Relaxed structures from a DFT study of Cu substituting for Al at the coincidence interface of RuAl(110) with Ti-terminated TiN(111)

They can include metastable forms and reference structures, such as a clean host or a free molecule. Learned potentials proposed many of the starting structures, and made any amorphous part.

A periodic cell (Al77CuN63Ru78Ti84), relaxed in r2SCAN with the first 68 atoms held:
303
Lattice="-2.9827 8.4365 0 -17.8964 -4.2182 0 0.049 0.2962 22.4024" pbc="T T T"
N -12.57 -0.913 18.349
N -15.535 -0.338 18.343
N -14.607 4.693 18.337
N -14.542 -3.151 18.364
N -17.485 -2.55 18.403
N -9.612 -1.518 18.416
N -18.515 0.248 18.357
N -7.617 0.705 18.439
N -10.617 1.309 18.4
N -13.598 1.882 18.378
N -16.556 2.457 18.387
N -19.497 3.048 18.406
N -8.658 3.514 18.415
N -11.647 4.104 18.364
N -3.623 5.074 18.389
N -6.622 5.694 18.447
N -4.571 7.875 18.431
N -4.587 0.071 18.464
N -2.596 2.283 18.455
N -5.631 2.909 18.454
N -9.627 6.313 18.472
Ti -12.896 -2.577 19.523
Ti -15.791 -1.997 19.533
Ti -11.995 2.434 19.497
Ti -0.883 2.808 19.515
Ti -14.958 3.036 19.514
Ti -12.997 5.222 19.54
Ti -4.922 6.165 19.546
Ti -7.98 -0.923 19.558
Ti -10.929 -0.317 19.562
Ti -13.887 0.222 19.587
Ti -2.849 0.608 19.623
Ti -16.855 0.752 19.596
Ti -5.904 1.201 19.615
Ti -8.972 1.828 19.593
Ti -3.946 3.429 19.582
Ti -17.883 3.623 19.553
Ti -7.011 4.033 19.61
Ti -10.038 4.619 19.611
Ti -1.94 5.539 19.564
Ti -7.95 6.827 19.589
Ti -2.895 8.449 19.572
Ru -15.34 4.634 21.64
Ru -18.453 4.808 21.649
Ru -12.335 0.42 21.672
Ru -9.36 0.365 21.673
Ru -15.378 0.53 21.69
Ru -18.414 0.641 21.697
Ru -0.652 0.641 21.748
Ru -12.19 4.625 21.726
Ru -3.452 4.836 21.716
Ru -6.486 0.363 21.788
Ru -9.165 4.659 21.817
Ru -6.302 4.822 21.774
Al -10.859 -1.746 21.929
Al -13.932 -1.593 21.899
Al -17.003 -1.483 21.92
Ru -3.638 0.549 21.852
Al -13.752 2.548 21.922
Al -10.732 2.527 21.921
Al -16.845 2.63 21.941
Al -7.798 2.546 21.99
Al -4.996 2.647 22.024
Al -2.088 2.718 21.974
Al -19.919 2.755 21.967
Al -10.791 6.669 22.092
Al -4.99 6.977 22.1
Al -7.888 6.814 22.215
Al -16.954 -3.949 1.536
Ru -15.447 -1.877 1.533
Ru -12.424 -1.933 1.526
Al -16.936 0.248 1.507
Al -13.909 0.189 1.492
Al -10.906 0.159 1.509
Ru -15.399 2.311 1.542
Al -16.919 4.438 1.491
Al -13.889 4.382 1.504
Al -2.032 4.487 1.546
Ru -9.428 -1.959 1.602
Ru -18.444 -1.838 1.587
Al -7.954 0.177 1.605
Al -2.046 0.272 1.627
Ru -12.384 2.274 1.555
Ru -9.413 2.281 1.6
Ru -6.462 2.314 1.647
Ru -18.427 2.365 1.562
Ru -3.511 2.358 1.635
Al -10.883 4.368 1.599
Al -4.967 4.456 1.626
Ru -3.508 6.603 1.641
Al -5.014 0.222 1.681
Al -7.9 4.409 1.665
Ru -9.439 6.496 1.736
Ru -6.459 6.57 1.741
Al -13.925 -1.901 3.645
Ru -18.42 0.226 3.649
Ru -15.423 0.212 3.606
Ru -12.418 0.198 3.613
Ru -18.408 4.441 3.639
Ru -15.414 4.422 3.619
Al -16.92 -1.887 3.679
Al -10.936 -1.911 3.683
Ru -9.44 0.198 3.674
Ru -0.509 0.235 3.7
Al -19.895 2.339 3.729
Al -16.918 2.326 3.661
Al -13.916 2.311 3.657
Al -10.923 2.31 3.705
Al -2.01 2.336 3.745
Ru -12.428 4.41 3.665
Ru -9.438 4.418 3.736
Ru -3.488 4.45 3.718
Ru -6.471 0.208 3.753
Ru -3.492 0.229 3.762
Al -7.95 2.317 3.763
Al -4.979 2.332 3.784
Ru -6.455 4.44 3.758
Al -10.952 6.528 3.78
Al -7.953 6.544 3.842
Al -4.964 6.556 3.815
Al -16.921 0.201 5.704
Al -13.928 0.213 5.673
Al -10.928 0.228 5.731
Al -16.905 4.427 5.735
Al -13.932 4.439 5.75
Ru -18.391 -1.917 5.823
Ru -15.411 -1.91 5.761
Ru -12.425 -1.888 5.765
Ru -9.459 -1.878 5.837
Al -7.964 0.23 5.83
Al -1.98 0.208 5.848
Ru -18.398 2.308 5.808
Ru -15.429 2.32 5.759
Ru -12.443 2.338 5.777
Ru -9.454 2.348 5.847
Al -19.888 4.419 5.792
Al -10.96 4.446 5.805
Al -1.993 4.418 5.797
Al -4.965 0.221 5.889
Ru -6.471 2.334 5.9
Ru -3.481 2.312 5.888
Al -7.963 4.447 5.859
Al -4.969 4.429 5.861
Ru -3.469 6.532 5.881
Ru -9.463 6.559 5.901
Ru -6.46 6.55 5.918
Al -13.885 -1.902 7.834
Ru -15.424 0.187 7.77
Ru -12.443 0.259 7.775
Al -13.982 2.348 7.847
Al -16.861 -1.953 7.891
Al -10.944 -1.858 7.91
Ru -18.373 0.164 7.875
Ru -9.471 0.278 7.909
Al -16.914 2.306 7.891
Al -10.999 2.387 7.911
Ru -18.378 4.401 7.881
Ru -15.422 4.443 7.867
Ru -12.469 4.474 7.911
Ru -3.413 0.197 8.031
Ru -0.49 0.166 7.971
Ru -6.475 0.251 7.988
Al -19.859 2.282 7.971
Al -4.966 2.315 8.023
Al -1.943 2.285 7.983
Al -7.997 2.373 8.009
Ru -6.486 4.445 7.982
Ru -3.459 4.399 7.962
Ru -9.499 4.482 7.955
Al -4.948 6.512 8.029
Al -10.978 6.597 8.002
Al -7.971 6.571 8.021
Al -13.945 0.238 9.696
Al -16.84 0.079 9.813
Al -11.045 0.378 9.819
Al -19.746 4.337 9.947
Al -16.841 4.405 9.89
Al -14.035 4.504 9.923
Al -4.924 0.203 10.024
Al -7.994 0.358 9.984
Al -1.911 4.296 9.952
Al -4.987 4.415 9.982
Al -11.104 4.52 9.994
Al -8.092 4.496 9.995
Ru -15.214 -1.93 10.06
Ru -12.369 -1.752 10.125
Ru -15.529 2.232 10.139
Ru -12.668 2.39 10.094
Ru -18.203 -2.022 10.169
Ru -9.493 -1.751 10.24
Cu -1.851 0.096 10.177
Ru -18.377 2.216 10.189
Ru -3.38 2.241 10.249
Ru -9.647 2.42 10.185
Ru -3.417 6.414 10.227
Ru -6.459 6.515 10.224
Ru -9.505 6.626 10.238
Ru -6.497 2.412 10.276
Ti -12.952 -2.583 12.299
Ti -16.009 -1.993 12.288
Ti -13.889 0.227 12.322
Ti -11.799 2.436 12.303
Ti -1.045 2.822 12.333
Ti -14.826 3.022 12.304
Ti -3.95 3.421 12.349
Ti -17.899 3.628 12.331
Ti -12.865 5.227 12.321
Ti -2.007 5.734 12.34
Ti -4.985 6.287 12.313
Ti -7.947 6.828 12.317
Ti -7.924 -1.066 12.351
Ti -10.874 -0.458 12.355
Ti -3.055 0.608 12.364
Ti -16.918 0.891 12.364
Ti -5.955 1.194 12.392
Ti -8.839 1.832 12.374
Ti -6.877 4.02 12.399
Ti -9.842 4.62 12.418
Ti -3.07 8.465 12.386
N -14.27 -1.453 13.449
N -12.211 0.741 13.44
N -11.238 -2.086 13.474
N -17.267 -0.821 13.48
N -9.241 0.135 13.497
N -1.374 1.165 13.505
N -15.217 1.36 13.465
N -4.31 1.767 13.544
N -18.217 1.98 13.521
N -10.189 2.95 13.549
N -13.179 3.54 13.497
N -2.342 4.006 13.505
N -16.209 4.145 13.457
N -5.279 4.589 13.528
N -19.247 4.772 13.457
N -8.238 5.171 13.535
N -11.219 5.745 13.514
N -6.283 -0.471 13.563
N -7.229 2.361 13.576
N -3.325 6.806 13.554
N -6.301 7.392 13.563
Ti -14.59 -3.135 14.641
Ti -17.565 -2.523 14.685
Ti -9.574 -1.546 14.699
Ti -12.574 -0.932 14.672
Ti -15.573 -0.322 14.666
Ti -18.569 0.3 14.697
Ti -7.613 0.675 14.743
Ti -10.569 1.274 14.69
Ti -13.543 1.861 14.655
Ti -2.644 2.294 14.719
Ti -16.535 2.49 14.675
Ti -19.527 3.114 14.703
Ti -11.565 4.092 14.723
Ti -14.567 4.699 14.672
Ti -3.641 5.133 14.712
Ti -6.616 5.71 14.723
Ti -9.575 6.296 14.731
Ti -4.632 7.927 14.743
Ti -4.639 0.083 14.764
Ti -5.605 2.893 14.755
Ti -8.571 3.497 14.765
N -12.907 -2.606 15.906
N -15.884 -2.005 15.921
N -10.922 -0.392 15.933
N -13.903 0.206 15.908
N -16.882 0.806 15.925
N -11.912 2.413 15.933
N -14.895 3.013 15.914
N -17.876 3.624 15.929
N -12.91 5.234 15.935
N -7.933 -0.991 15.979
N -2.971 0.622 15.99
N -5.947 1.224 16.005
N -8.928 1.82 15.977
N -0.978 2.821 15.952
N -3.963 3.429 15.981
N -6.942 4.041 15.998
N -9.925 4.641 15.98
N -1.971 5.636 15.955
N -4.957 6.247 15.985
N -7.934 6.848 16.004
N -2.965 8.45 15.958
Ti -14.213 -1.466 17.144
Ti -13.266 3.557 17.148
Ti -11.241 -2.058 17.171
Ti -17.207 -0.877 17.165
Ti -6.281 -0.45 17.24
Ti -9.281 0.164 17.213
Ti -12.261 0.759 17.182
Ti -1.291 1.139 17.226
Ti -15.222 1.345 17.189
Ti -18.198 1.921 17.197
Ti -7.271 2.355 17.241
Ti -10.272 2.962 17.19
Ti -2.313 3.94 17.205
Ti -16.231 4.162 17.154
Ti -5.303 4.565 17.236
Ti -19.194 4.759 17.192
Ti -11.268 5.78 17.223
Ti -3.27 6.755 17.212
Ti -6.265 7.377 17.244
Ti -4.268 1.753 17.27
Ti -8.296 5.193 17.258

A periodic cell (Al77CuN63Ru78Ti84), relaxed in r2SCAN with the first 68 atoms held:
303
Lattice="-2.9827 8.4365 0 -17.8964 -4.2182 0 0.049 0.2962 22.4024" pbc="T T T"
N -12.57 -0.913 18.349
N -15.535 -0.338 18.343
N -14.607 4.693 18.337
N -14.542 -3.151 18.364
N -17.485 -2.55 18.403
N -9.612 -1.518 18.416
N -18.515 0.248 18.357
N -7.617 0.705 18.439
N -10.617 1.309 18.4
N -13.598 1.882 18.378
N -16.556 2.457 18.387
N -19.497 3.048 18.406
N -8.658 3.514 18.415
N -11.647 4.104 18.364
N -3.623 5.074 18.389
N -6.622 5.694 18.447
N -4.571 7.875 18.431
N -4.587 0.071 18.464
N -2.596 2.283 18.455
N -5.631 2.909 18.454
N -9.627 6.313 18.472
Ti -12.896 -2.577 19.523
Ti -15.791 -1.997 19.533
Ti -11.995 2.434 19.497
Ti -0.883 2.808 19.515
Ti -14.958 3.036 19.514
Ti -12.997 5.222 19.54
Ti -4.922 6.165 19.546
Ti -7.98 -0.923 19.558
Ti -10.929 -0.317 19.562
Ti -13.887 0.222 19.587
Ti -2.849 0.608 19.623
Ti -16.855 0.752 19.596
Ti -5.904 1.201 19.615
Ti -8.972 1.828 19.593
Ti -3.946 3.429 19.582
Ti -17.883 3.623 19.553
Ti -7.011 4.033 19.61
Ti -10.038 4.619 19.611
Ti -1.94 5.539 19.564
Ti -7.95 6.827 19.589
Ti -2.895 8.449 19.572
Ru -15.34 4.634 21.64
Ru -18.453 4.808 21.649
Ru -12.335 0.42 21.672
Ru -9.36 0.365 21.673
Ru -15.378 0.53 21.69
Ru -18.414 0.641 21.697
Ru -0.652 0.641 21.748
Ru -12.19 4.625 21.726
Ru -3.452 4.836 21.716
Ru -6.486 0.363 21.788
Ru -9.165 4.659 21.817
Ru -6.302 4.822 21.774
Al -10.859 -1.746 21.929
Al -13.932 -1.593 21.899
Al -17.003 -1.483 21.92
Ru -3.638 0.549 21.852
Al -13.752 2.548 21.922
Al -10.732 2.527 21.921
Al -16.845 2.63 21.941
Al -7.798 2.546 21.99
Al -4.996 2.647 22.024
Al -2.088 2.718 21.974
Al -19.919 2.755 21.967
Al -10.791 6.669 22.092
Al -4.99 6.977 22.1
Al -7.888 6.814 22.215
Al -16.955 -3.949 1.536
Ru -15.448 -1.877 1.535
Ru -12.425 -1.933 1.527
Al -16.935 0.249 1.509
Al -13.91 0.19 1.495
Al -10.908 0.158 1.51
Ru -15.398 2.311 1.541
Al -16.918 4.437 1.489
Al -13.889 4.383 1.505
Al -2.032 4.487 1.545
Ru -9.429 -1.96 1.602
Ru -18.443 -1.838 1.589
Al -7.956 0.177 1.603
Al -2.045 0.271 1.627
Ru -12.384 2.274 1.556
Ru -9.414 2.281 1.6
Ru -6.462 2.314 1.646
Ru -18.426 2.365 1.561
Ru -3.51 2.358 1.634
Al -10.884 4.368 1.599
Al -4.967 4.455 1.624
Ru -3.508 6.602 1.64
Al -5.014 0.222 1.68
Al -7.899 4.408 1.667
Ru -9.44 6.496 1.736
Ru -6.459 6.569 1.741
Al -13.926 -1.9 3.647
Ru -18.419 0.227 3.648
Ru -15.427 0.211 3.612
Ru -12.42 0.199 3.616
Ru -18.403 4.44 3.636
Ru -15.413 4.422 3.62
Al -16.921 -1.888 3.684
Al -10.936 -1.91 3.683
Ru -9.442 0.198 3.675
Ru -6.475 0.208 3.749
Ru -0.511 0.235 3.701
Al -19.895 2.341 3.725
Al -16.915 2.325 3.659
Al -13.918 2.309 3.658
Al -10.924 2.309 3.706
Al -2.008 2.335 3.747
Ru -12.429 4.409 3.665
Ru -9.439 4.418 3.735
Ru -3.487 4.45 3.714
Ru -3.492 0.231 3.761
Al -7.95 2.318 3.764
Al -4.977 2.33 3.784
Ru -6.45 4.437 3.76
Al -10.954 6.528 3.78
Al -7.954 6.542 3.839
Al -4.965 6.557 3.811
Al -16.934 0.202 5.72
Al -13.931 0.214 5.679
Al -10.931 0.229 5.734
Al -16.906 4.428 5.734
Ru -18.394 -1.91 5.831
Ru -15.412 -1.906 5.766
Ru -12.426 -1.888 5.766
Ru -9.46 -1.878 5.838
Al -7.965 0.231 5.83
Al -1.98 0.208 5.843
Ru -18.395 2.308 5.801
Ru -15.431 2.318 5.761
Ru -12.445 2.339 5.778
Ru -9.455 2.347 5.847
Al -19.879 4.422 5.777
Al -13.932 4.439 5.751
Al -10.96 4.446 5.807
Al -1.992 4.42 5.794
Al -4.975 0.221 5.873
Ru -6.467 2.337 5.898
Ru -3.48 2.318 5.892
Al -7.966 4.446 5.857
Al -4.954 4.431 5.874
Ru -6.461 6.544 5.912
Ru -3.468 6.527 5.871
Ru -9.465 6.558 5.898
Al -13.884 -1.898 7.836
Ru -15.435 0.189 7.779
Ru -12.447 0.261 7.779
Al -13.984 2.348 7.849
Al -16.865 -1.943 7.894
Al -10.946 -1.858 7.91
Ru -18.42 0.159 7.903
Ru -0.456 0.159 7.937
Ru -9.473 0.278 7.909
Al -16.923 2.297 7.888
Al -11 2.387 7.912
Ru -18.371 4.407 7.882
Ru -15.423 4.441 7.867
Ru -12.47 4.475 7.912
Ru -3.453 0.191 7.989
Ru -6.475 0.254 7.987
Al -19.85 2.288 7.959
Al -4.957 2.325 8.029
Al -1.947 2.267 8.002
Al -7.997 2.372 8.007
Ru -6.48 4.442 7.975
Ru -3.414 4.397 7.994
Ru -9.498 4.48 7.958
Al -4.944 6.501 8.004
Al -10.975 6.598 8.003
Al -7.977 6.564 8.021
Al -13.95 0.237 9.7
Al -16.868 0.065 9.821
Al -11.045 0.38 9.821
Al -19.739 4.332 9.947
Al -16.838 4.405 9.893
Al -14.037 4.502 9.924
Al -1.845 0.075 10.002
Al -4.923 0.202 10.02
Al -7.994 0.358 9.984
Al -4.983 4.411 9.982
Al -11.106 4.52 9.993
Al -8.085 4.498 9.992
Ru -15.212 -1.93 10.063
Ru -12.368 -1.751 10.126
Ru -15.538 2.224 10.142
Ru -12.673 2.389 10.097
Cu -1.892 4.284 10.139
Ru -18.208 -2.042 10.173
Ru -9.491 -1.751 10.241
Ru -18.388 2.205 10.181
Ru -9.647 2.423 10.186
Ru -3.401 6.386 10.205
Ru -6.458 6.511 10.223
Ru -9.5 6.627 10.242
Ru -3.37 2.226 10.277
Ru -6.501 2.413 10.271
Ti -12.951 -2.585 12.299
Ti -16.008 -1.99 12.29
Ti -13.887 0.228 12.324
Ti -11.799 2.436 12.303
Ti -1.048 2.828 12.328
Ti -14.826 3.023 12.304
Ti -17.896 3.621 12.32
Ti -12.866 5.227 12.32
Ti -1.999 5.724 12.318
Ti -4.977 6.304 12.306
Ti -7.948 6.831 12.329
Ti -7.924 -1.065 12.352
Ti -10.874 -0.458 12.356
Ti -3.069 0.618 12.37
Ti -16.914 0.891 12.363
Ti -5.957 1.196 12.39
Ti -8.839 1.832 12.374
Ti -3.951 3.429 12.363
Ti -6.877 4.018 12.4
Ti -9.842 4.621 12.417
Ti -3.061 8.469 12.393
N -14.269 -1.453 13.45
N -12.21 0.741 13.441
N -11.238 -2.086 13.475
N -17.266 -0.819 13.479
N -9.241 0.135 13.498
N -1.372 1.171 13.504
N -15.215 1.36 13.466
N -4.311 1.768 13.549
N -18.218 1.98 13.518
N -10.189 2.951 13.549
N -13.179 3.54 13.498
N -2.338 4.004 13.506
N -16.21 4.145 13.458
N -5.278 4.598 13.524
N -19.242 4.771 13.455
N -8.238 5.172 13.535
N -11.219 5.746 13.514
N -3.32 6.804 13.546
N -6.283 -0.47 13.564
N -7.229 2.362 13.576
N -6.3 7.392 13.569
Ti -14.589 -3.137 14.64
Ti -17.564 -2.521 14.684
Ti -9.573 -1.546 14.7
Ti -12.573 -0.932 14.673
Ti -15.573 -0.322 14.668
Ti -18.568 0.3 14.693
Ti -7.613 0.676 14.742
Ti -10.569 1.274 14.69
Ti -13.541 1.862 14.655
Ti -2.641 2.294 14.724
Ti -16.534 2.491 14.673
Ti -19.526 3.112 14.698
Ti -11.565 4.093 14.723
Ti -14.566 4.699 14.673
Ti -3.64 5.135 14.713
Ti -6.612 5.708 14.722
Ti -9.575 6.296 14.732
Ti -4.633 7.931 14.743
Ti -4.642 0.084 14.769
Ti -5.606 2.892 14.76
Ti -8.571 3.498 14.765
N -12.907 -2.607 15.906
N -15.884 -2.005 15.92
N -10.921 -0.391 15.934
N -13.903 0.206 15.908
N -16.881 0.807 15.925
N -11.912 2.413 15.933
N -14.896 3.013 15.914
N -17.876 3.624 15.928
N -12.91 5.235 15.935
N -7.933 -0.99 15.979
N -2.969 0.623 15.991
N -5.948 1.224 16.007
N -8.928 1.82 15.978
N -0.976 2.822 15.952
N -3.962 3.431 15.981
N -6.942 4.042 15.998
N -9.925 4.641 15.98
N -1.97 5.637 15.953
N -4.956 6.249 15.984
N -7.934 6.848 16.004
N -2.964 8.45 15.955
Ti -14.213 -1.466 17.144
Ti -13.266 3.557 17.148
Ti -11.241 -2.058 17.171
Ti -17.206 -0.875 17.166
Ti -6.281 -0.45 17.24
Ti -9.281 0.164 17.214
Ti -12.261 0.759 17.182
Ti -1.291 1.139 17.227
Ti -15.222 1.345 17.189
Ti -18.197 1.922 17.196
Ti -7.27 2.356 17.239
Ti -10.272 2.962 17.19
Ti -2.312 3.941 17.206
Ti -16.231 4.162 17.154
Ti -5.303 4.565 17.236
Ti -19.194 4.759 17.191
Ti -11.268 5.78 17.223
Ti -3.269 6.755 17.211
Ti -6.264 7.377 17.244
Ti -4.267 1.754 17.271
Ti -8.296 5.193 17.258

A slab (Al77CuN63Ru78Ti84, net moment 19 μB), relaxed in r2SCAN with the first 68 atoms held:
303
Lattice="-2.9827 8.4365 0 -17.8964 -4.2182 0 0 0 33.09" pbc="T T F"
N -14.542 -3.151 12.512
N -12.57 -0.913 12.497
N -15.535 -0.338 12.491
N -18.515 0.248 12.505
N -10.617 1.309 12.548
N -13.598 1.882 12.526
N -16.556 2.457 12.535
N -11.647 4.104 12.512
N -14.607 4.693 12.485
N -3.623 5.074 12.537
N -17.485 -2.55 12.551
N -9.612 -1.518 12.564
N -4.587 0.071 12.612
N -7.617 0.705 12.587
N -2.596 2.283 12.603
N -5.631 2.909 12.602
N -19.497 3.048 12.554
N -8.658 3.514 12.564
N -6.622 5.694 12.595
N -9.627 6.313 12.62
N -4.571 7.875 12.579
Ti -11.995 2.434 13.645
Ti -12.896 -2.577 13.671
Ti -15.791 -1.997 13.681
Ti -18.78 -1.41 13.663
Ti -7.98 -0.923 13.706
Ti -10.929 -0.317 13.71
Ti -13.887 0.222 13.735
Ti -16.855 0.752 13.744
Ti -19.837 1.321 13.712
Ti -8.972 1.828 13.741
Ti -14.958 3.036 13.662
Ti -3.946 3.429 13.73
Ti -17.883 3.623 13.701
Ti -20.792 4.231 13.72
Ti -12.997 5.222 13.688
Ti -4.922 6.165 13.694
Ti -7.95 6.827 13.738
Ti -2.849 0.608 13.771
Ti -5.904 1.201 13.764
Ti -7.011 4.033 13.758
Ti -10.038 4.619 13.76
Ru -15.47 -3.628 15.797
Ru -12.335 0.42 15.821
Ru -9.36 0.365 15.821
Ru -15.378 0.53 15.838
Ru -18.414 0.641 15.845
Ru -15.34 4.634 15.788
Ru -6.486 0.363 15.936
Ru -0.652 0.641 15.897
Ru -12.19 4.625 15.875
Ru -6.302 4.822 15.922
Ru -3.452 4.836 15.864
Al -13.932 -1.593 16.047
Ru -3.638 0.549 16
Ru -9.165 4.659 15.965
Al -10.859 -1.746 16.077
Al -17.003 -1.483 16.068
Al -13.752 2.548 16.07
Al -10.732 2.527 16.069
Al -7.798 2.546 16.138
Al -16.845 2.63 16.089
Al -2.088 2.718 16.123
Al -19.919 2.755 16.115
Al -7.808 -1.767 16.24
Al -4.996 2.647 16.172
Al -4.99 6.977 16.248
Al -7.888 6.814 16.363
Ti -17.89 -4.203 6.53
Ti -12.9 -2.586 6.501
Ti -15.892 -1.993 6.508
Ti -18.882 -1.392 6.531
Ti -7.923 -0.965 6.541
Ti -10.908 -0.364 6.515
Ti -13.898 0.226 6.502
Ti -16.889 0.818 6.508
Ti -19.877 1.419 6.528
Ti -8.919 1.845 6.538
Ti -11.9 2.445 6.516
Ti -14.89 3.041 6.504
Ti -17.882 3.633 6.511
Ti -9.914 4.658 6.541
Ti -12.896 5.257 6.517
Ti -4.96 6.248 6.55
Ti -2.974 0.623 6.551
Ti -5.945 1.236 6.555
Ti -3.969 3.437 6.551
Ti -6.941 4.049 6.556
Ti -7.932 6.863 6.556
N -16.224 -3.674 7.629
N -11.242 -2.048 7.623
N -14.23 -1.455 7.616
N -17.218 -0.861 7.63
N -9.254 0.165 7.648
N -12.239 0.762 7.623
N -15.228 1.354 7.615
N -18.214 1.952 7.63
N -10.25 2.979 7.647
N -13.235 3.574 7.622
N -16.222 4.166 7.616
N -11.243 5.792 7.648
N -6.276 -0.438 7.674
N -1.311 1.149 7.656
N -4.291 1.76 7.676
N -7.271 2.373 7.672
N -2.307 3.96 7.653
N -5.289 4.572 7.675
N -8.266 5.185 7.672
N -3.3 6.775 7.656
N -6.281 7.387 7.677
Ti -14.565 -3.139 8.823
Ti -17.542 -2.546 8.846
Ti -9.59 -1.515 8.845
Ti -12.573 -0.921 8.824
Ti -15.559 -0.326 8.828
Ti -18.543 0.272 8.846
Ti -10.586 1.294 8.848
Ti -13.571 1.888 8.825
Ti -16.552 2.481 8.828
Ti -19.532 3.083 8.848
Ti -14.569 4.705 8.827
Ti -4.623 0.086 8.899
Ti -7.605 0.695 8.877
Ti -2.628 2.278 8.875
Ti -5.613 2.891 8.889
Ti -8.599 3.507 8.881
Ti -11.586 4.111 8.85
Ti -3.628 5.094 8.871
Ti -6.613 5.707 8.886
Ti -9.594 6.317 8.874
Ti -4.621 7.908 8.875
N -12.906 -2.599 10.072
N -15.878 -2.01 10.081
N -18.864 -1.41 10.103
N -7.937 -0.978 10.125
N -10.921 -0.377 10.089
N -13.901 0.212 10.071
N -2.961 0.61 10.137
N -16.877 0.803 10.078
N -5.95 1.226 10.148
N -19.859 1.403 10.101
N -8.936 1.835 10.119
N -11.922 2.431 10.083
N -14.906 3.019 10.069
N -3.962 3.416 10.127
N -17.876 3.614 10.081
N -6.954 4.036 10.137
N -20.852 4.217 10.106
N -9.935 4.65 10.119
N -12.913 5.249 10.086
N -4.951 6.236 10.129
N -7.938 6.85 10.146
Ti -16.206 -3.686 11.35
Ti -11.242 -2.051 11.326
Ti -14.215 -1.462 11.313
Ti -17.205 -0.879 11.325
Ti -12.261 0.762 11.334
Ti -15.223 1.345 11.343
Ti -10.28 2.971 11.347
Ti -13.266 3.564 11.31
Ti -16.227 4.158 11.315
Ti -6.28 -0.448 11.389
Ti -9.279 0.17 11.362
Ti -1.287 1.131 11.378
Ti -4.27 1.754 11.418
Ti -18.197 1.917 11.35
Ti -7.278 2.36 11.392
Ti -2.309 3.938 11.36
Ti -5.303 4.562 11.386
Ti -8.296 5.195 11.407
Ti -11.267 5.785 11.373
Ti -3.272 6.752 11.365
Ti -6.266 7.378 11.399
Al -16.867 4.733 18.047
Al -16.9 -3.651 18.089
Ru -15.394 -1.577 18.087
Ru -12.377 -1.64 18.081
Ru -18.389 -1.536 18.132
Al -10.867 0.448 18.072
Al -16.88 0.545 18.077
Al -13.86 0.484 18.061
Ru -15.347 2.603 18.096
Ru -12.338 2.562 18.107
Ru -9.37 2.567 18.145
Ru -18.371 2.662 18.11
Al -13.843 4.674 18.061
Al -1.973 4.784 18.104
Ru -9.386 -1.673 18.153
Al -7.919 0.464 18.154
Al -4.97 0.512 18.223
Al -1.992 0.568 18.172
Ru -6.416 2.605 18.185
Ru -3.46 2.655 18.172
Al -10.841 4.656 18.152
Al -7.855 4.698 18.211
Al -4.911 4.752 18.172
Ru -3.454 6.9 18.18
Ru -9.396 6.783 18.278
Ru -6.411 6.862 18.278
Al -16.861 -1.581 20.224
Al -13.875 -1.605 20.203
Al -10.898 -1.627 20.239
Ru -18.357 0.532 20.227
Ru -15.364 0.511 20.201
Ru -12.378 0.486 20.206
Ru -9.411 0.479 20.242
Ru -0.455 0.542 20.245
Al -16.854 2.624 20.21
Al -13.861 2.599 20.216
Ru -18.349 4.742 20.2
Ru -15.363 4.714 20.191
Ru -12.383 4.692 20.23
Al -7.931 -1.628 20.318
Ru -6.436 0.493 20.289
Ru -3.444 0.528 20.292
Al -19.839 2.645 20.26
Al -10.883 2.591 20.254
Al -7.914 2.598 20.287
Al -4.93 2.623 20.294
Al -1.953 2.64 20.269
Ru -9.393 4.698 20.284
Ru -6.403 4.724 20.295
Ru -3.427 4.748 20.267
Al -4.913 6.855 20.328
Al -7.908 6.83 20.358
Al -16.851 -3.701 22.331
Ru -15.359 -1.597 22.332
Ru -12.39 -1.608 22.345
Al -16.855 0.514 22.332
Al -13.878 0.504 22.322
Al -10.9 0.497 22.345
Ru -18.336 2.617 22.343
Ru -15.361 2.615 22.329
Al -16.855 4.725 22.313
Al -13.881 4.715 22.327
Ru -18.338 -1.581 22.353
Ru -9.418 -1.616 22.384
Al -7.925 0.495 22.377
Al -4.932 0.508 22.39
Al -1.937 0.522 22.367
Ru -12.386 2.605 22.355
Ru -9.404 2.608 22.388
Ru -6.426 2.613 22.397
Ru -3.441 2.632 22.388
Al -10.902 4.713 22.363
Al -7.902 4.723 22.395
Al -4.914 4.732 22.4
Al -1.938 4.736 22.382
Ru -9.41 6.825 22.419
Ru -6.414 6.84 22.419
Ru -3.429 6.838 22.387
Al -16.839 -1.601 24.43
Al -13.883 -1.594 24.45
Ru -15.379 0.512 24.437
Ru -12.397 0.507 24.436
Al -19.823 2.633 24.419
Al -16.84 2.627 24.424
Al -1.926 2.608 24.421
Ru -18.341 4.731 24.435
Ru -15.372 4.729 24.431
Ru -12.396 4.718 24.45
Al -10.908 -1.602 24.472
Al -7.923 -1.612 24.5
Ru -18.349 0.513 24.515
Ru -9.411 0.501 24.463
Ru -6.424 0.496 24.482
Ru -3.432 0.515 24.484
Ru -0.442 0.513 24.458
Al -13.886 2.615 24.452
Al -10.902 2.611 24.48
Al -7.909 2.611 24.502
Al -4.944 2.607 24.475
Ru -9.403 4.715 24.473
Ru -6.402 4.719 24.495
Al -7.904 6.826 24.516
Al -4.93 6.838 24.485
Ru -3.414 4.722 24.555
Al -16.847 -3.694 26.524
Ru -18.363 -1.597 26.51
Ru -15.385 -1.587 26.549
Al -13.889 0.515 26.523
Al -10.915 0.509 26.537
Al -1.92 0.479 26.545
Ru -18.36 2.625 26.505
Ru -15.391 2.625 26.547
Ru -3.393 2.612 26.52
Al -16.867 4.745 26.527
Al -13.895 4.731 26.532
Al -10.907 4.723 26.546
Ru -3.383 6.824 26.522
Ru -12.405 -1.598 26.555
Ru -9.42 -1.604 26.573
Al -16.859 0.515 26.573
Al -7.919 0.502 26.559
Al -4.919 0.487 26.566
Ru -12.407 2.619 26.558
Ru -9.41 2.61 26.58
Ru -6.398 2.607 26.592
Al -7.911 4.717 26.563
Al -4.914 4.718 26.614
Cu -1.915 4.724 26.624
Ru -9.405 6.827 26.591
Ru -6.395 6.82 26.599
